Relaxed structures from a DFT study of a regular Si atom (as a self-trapping site) near the interface of HfO2/SiO2 on Si0.75Ge0.25(001) strained to Si

They can include metastable forms and reference structures, such as a clean host or a free molecule. Learned potentials proposed many of the starting structures, and made any amorphous part.

A periodic cell (Ge22H4Hf33O130Si100, charge -1, net moment 1 μB), relaxed in HSE06:
289
Lattice="10.8885 0 0 0 10.8885 0 1.0626 -0.3853 38.1647" pbc="T T T"
O 2.84 2.757 0.088
O 8.311 8.13 0.139
Si 9.473 9.264 0.233
Si 4.042 3.853 0.254
Si 1.997 7.065 0.32
Si 4.065 9.387 0.311
Si 1.597 1.74 0.356
Si 7.203 6.982 0.431
Si 7.491 1.797 0.529
Si 9.126 3.556 0.528
Si 0.241 8.135 1.526
Ge 2.824 0.052 1.573
Si 5.666 2.771 1.639
Si 8.508 0.044 1.66
Si 3.064 5.505 1.656
Ge 5.582 8.177 1.658
Ge 0.062 2.746 1.788
Ge 8.295 5.386 1.762
Si 4.29 1.371 2.966
Ge 1.551 4.211 3.018
Si 9.807 6.784 2.983
Si 1.512 9.517 2.997
Ge 7.015 9.611 2.999
Si 4.33 6.798 3.134
Si 9.763 1.282 3.198
Si 6.903 4.088 3.161
Si 5.605 0.041 4.392
Ge 2.925 2.731 4.374
Si 8.342 2.708 4.433
Ge 8.4 8.15 4.365
Si 2.908 8.196 4.381
Si 0.194 5.505 4.452
Si 5.641 5.471 4.532
Si 0.255 10.836 4.486
Si 1.581 1.361 5.819
Si 6.971 1.367 5.763
Si 4.253 4.102 5.798
Si 9.727 4.092 5.789
Si 7.034 6.823 5.84
Si 1.56 6.853 5.764
Si 4.278 9.547 5.781
Si 9.74 9.514 5.787
Ge 8.352 0.001 7.133
Ge 5.605 2.713 7.147
Si 2.963 0.043 7.166
Si 0.201 2.729 7.155
Ge 2.899 5.48 7.161
Si 8.407 5.471 7.169
Ge 11.064 8.143 7.176
Si 5.65 8.191 7.162
Si 9.734 1.366 8.519
Si 1.532 4.102 8.542
Ge 6.993 4.121 8.538
Si 4.315 6.815 8.539
Ge 1.566 9.568 8.543
Si 4.288 1.365 8.588
Si 9.72 6.791 8.599
Si 7 9.533 8.555
Si 5.686 0.023 9.916
Si 11.027 0.003 9.895
Ge 8.355 2.692 9.935
Si 2.943 2.794 9.882
Si 11.09 5.443 9.934
Si 5.623 5.47 9.929
Ge 2.963 8.168 9.944
Si 8.358 8.183 9.923
Si 1.546 1.395 11.109
Si 4.304 4.112 11.339
Si 9.699 4.111 11.267
Si 1.556 6.799 11.312
Si 6.979 6.829 11.263
Si 9.689 9.544 11.332
Si 4.376 9.556 11.274
Si 6.995 1.333 11.381
Ge 2.955 0.106 12.476
Ge 11.049 2.652 12.52
Si 5.652 2.727 12.73
Si 2.978 5.534 12.679
Ge 8.329 5.476 12.658
Ge 5.68 8.183 12.727
Si 11.087 8.178 12.651
Si 8.334 -0.029 12.772
Si 1.64 9.592 13.843
Ge 1.56 4.07 13.856
Si 4.281 1.328 14.046
Si 9.762 1.313 14.042
Si 9.735 6.847 14.048
Si 6.979 4.101 14.121
Si 4.235 6.906 14.167
Ge 7.034 9.516 14.323
Si 2.634 2.495 15.198
Si 10.902 5.204 15.192
Si 0.545 0.175 15.262
Si 8.7 2.97 15.282
Si 3.256 8.769 15.312
Si 5.847 5.751 15.417
Si 5.047 10.411 15.357
Si 8.249 7.826 15.601
O 1.563 1.372 15.714
O 9.802 4.098 15.77
O 7.063 6.743 15.874
H 0.765 5.808 16.313
O 8.154 2.213 16.633
O 3.056 3.284 16.56
O 11.191 10.25 16.68
H 5.283 -0.053 16.768
O 5.146 5.374 16.848
O 2.48 8.656 16.797
O 8.895 8.062 17.109
Si 1.28 9.367 17.639
Si 7.865 2.708 18.136
Si 2.589 3.378 18.095
O 6.467 3.52 18.097
O 1.07 3.98 18.228
O 10.044 5.916 18.172
Si 5.315 4.637 18.258
Si 9.795 7.506 18.338
O 11.223 8.259 18.353
O 9.225 3.471 18.63
O 2.665 1.911 18.746
O 3.822 4.215 18.767
Si 10.503 4.486 18.789
O 1.957 10.264 18.813
O 7.503 1.475 19.098
O 5.933 5.566 19.442
Si 2.051 0.75 19.658
O 9.032 7.753 19.785
O 11.434 1.249 20.041
O 6.66 10.073 20.131
Si 7.529 0.544 20.398
O 10.711 4.703 20.37
O 9.114 0.237 20.639
O 2.908 0.573 21.015
Si 6.369 5.18 20.951
Si 10.386 1.018 21.217
O 7.809 4.531 21.25
Si 9.194 7.979 21.379
Hf 5.992 8.786 21.442
O 5.265 4.159 21.593
O 6.36 6.649 21.662
O 7.048 1.217 21.78
O 3.237 5.762 21.834
O 10.343 8.939 21.8
Hf 9.705 4.455 21.974
O 10.029 2.402 22.061
O 4.149 8.228 22.052
O 9.311 6.564 22.226
O 7.84 8.542 22.191
O 2.839 3.15 22.329
O 1.553 7.708 22.317
Si 3.875 4.37 22.352
O 11.054 0.276 22.496
Si 3.011 7.19 22.537
O 5.421 10.245 22.731
Hf 3.119 1.036 22.917
O 11.266 4.798 23.31
Hf 0.696 9.236 23.298
O 2.596 9.961 23.445
Hf 7.567 6.622 23.477
Hf 6.57 0.846 23.67
O 4.875 1.923 23.725
O 1.58 1.821 23.884
O 3.832 4.597 24.008
O 6.46 5 23.989
Hf 10.431 1.543 24.109
O 8.844 4.86 24.108
O 8.399 1.977 24.16
O 3.342 7.208 24.209
O 5.874 7.598 24.212
Hf 1.835 3.829 24.337
Hf 4.443 9.19 24.284
O 11.454 7.827 24.826
Hf 10.414 6.03 24.886
O 8.715 7.432 24.939
O 10.636 10.612 24.897
O 6.216 10.153 25.049
O 3.707 0.323 25.238
Hf 7.491 3.602 25.177
Hf 5.034 5.911 25.154
O 10.998 3.058 25.422
O 1.366 5.482 25.614
O 6.564 1.674 25.678
Hf 4.526 2.178 25.862
O 2.706 3.004 26.053
O 5.576 4.001 26.095
Hf 2.15 7.311 26.174
O 3.703 8.768 26.186
O 6.69 6.263 26.494
O 3.745 6.019 26.671
O 8.605 9.761 26.68
O 9.78 5.994 26.764
Hf 6.823 -0.247 26.91
Hf 8.296 7.573 26.94
O 1.455 0.767 27.022
O 1.278 9.116 27.037
Hf 10.525 10.422 26.953
O 7.978 3.748 27.072
Hf 3.018 10.463 27.077
O 9.926 1.45 27.209
Hf 0.934 2.704 27.324
O 4.689 0.896 27.509
O 6.497 8.825 27.723
Hf 6.506 4.913 28.061
O 1.939 6.896 28.229
O 9.97 7.928 28.181
O 7.256 1.137 28.338
O 10.381 3.909 28.36
Hf 8.869 2.493 28.545
O 2.237 3.779 28.481
O 4.904 3.681 28.637
Hf 3.375 5.462 28.659
O 8.021 6.169 28.706
Hf 9.953 5.853 28.91
O 5.213 6.396 29.007
O 2.77 9.712 29.042
O 10.618 10.321 29.031
Hf 0.827 8.503 29.143
Hf 5.592 1.877 29.367
O 0.916 1.863 29.521
O 7.296 3.46 29.572
Hf 5.763 8.334 29.555
O 5.404 10.487 29.816
O 3.725 1.506 30.055
O 11.062 6.927 30.27
O 9.264 1.862 30.428
Hf 2.351 2.966 30.367
O 2.889 5.098 30.538
O 7.374 8.213 30.537
Hf 10.889 0.477 30.748
Hf 3.609 10.365 30.692
O 9.542 4.639 30.916
O 0.892 9.348 31.048
O 4.412 8.482 31.059
O 5.849 2.491 31.406
Hf 7.926 3.234 31.567
O 1.942 0.836 31.761
O 1.06 3.676 31.827
Si 10.58 4.484 32.134
Si 7.713 8.399 32.103
O 3.507 3.379 32.223
O 7.07 4.915 32.248
Hf 11.16 7.857 32.318
O 9.877 0.092 32.439
O 2.398 7.205 32.422
O 9.171 7.834 32.351
O 7.47 9.942 32.487
Hf 2.516 5.178 32.629
Si 4.827 2.59 32.68
O 7.811 1.694 32.787
O 11.241 5.802 32.775
O 6.507 7.581 32.916
O 3.207 9.831 32.861
O 4.247 1.106 33.025
Si 8.41 0.239 33.096
O 4.732 5.946 33.105
Hf 4.054 7.944 33.134
Si 2.737 0.465 33.154
O 9.768 3.576 33.238
Si 6.38 5.932 33.26
O 5.424 3.297 34.017
O 11.175 8.707 34.102
O 1.915 0.775 34.466
O 2.446 5.197 34.582
O 8.262 0.058 34.714
O 7.186 5.836 34.669
Si 9.98 3.419 34.905
O 3.417 7.6 34.978
O 11.507 2.87 35.234
O 8.788 2.485 35.419
O 9.624 4.896 35.434
O 9.259 7.448 35.405
O 3.482 2.516 35.483
Si 10.75 8.126 35.542
Si 1.952 1.94 35.609
Si 5.107 2.774 35.552
Si 8.483 6.048 35.641
Si 2.442 6.44 35.615
Si 7.803 1.225 35.736
O 6.192 1.547 35.66
O 11.822 6.966 35.869
O 5.439 3.759 36.801
O 10.813 9.187 36.792
O 1.867 1.241 37.058
O 2.841 5.872 37.079
O 7.865 5.978 37.132
O 8.114 0.772 37.236
H 5.778 9.575 37.266
H 10.662 3.592 37.359
O 4.011 7.912 37.987
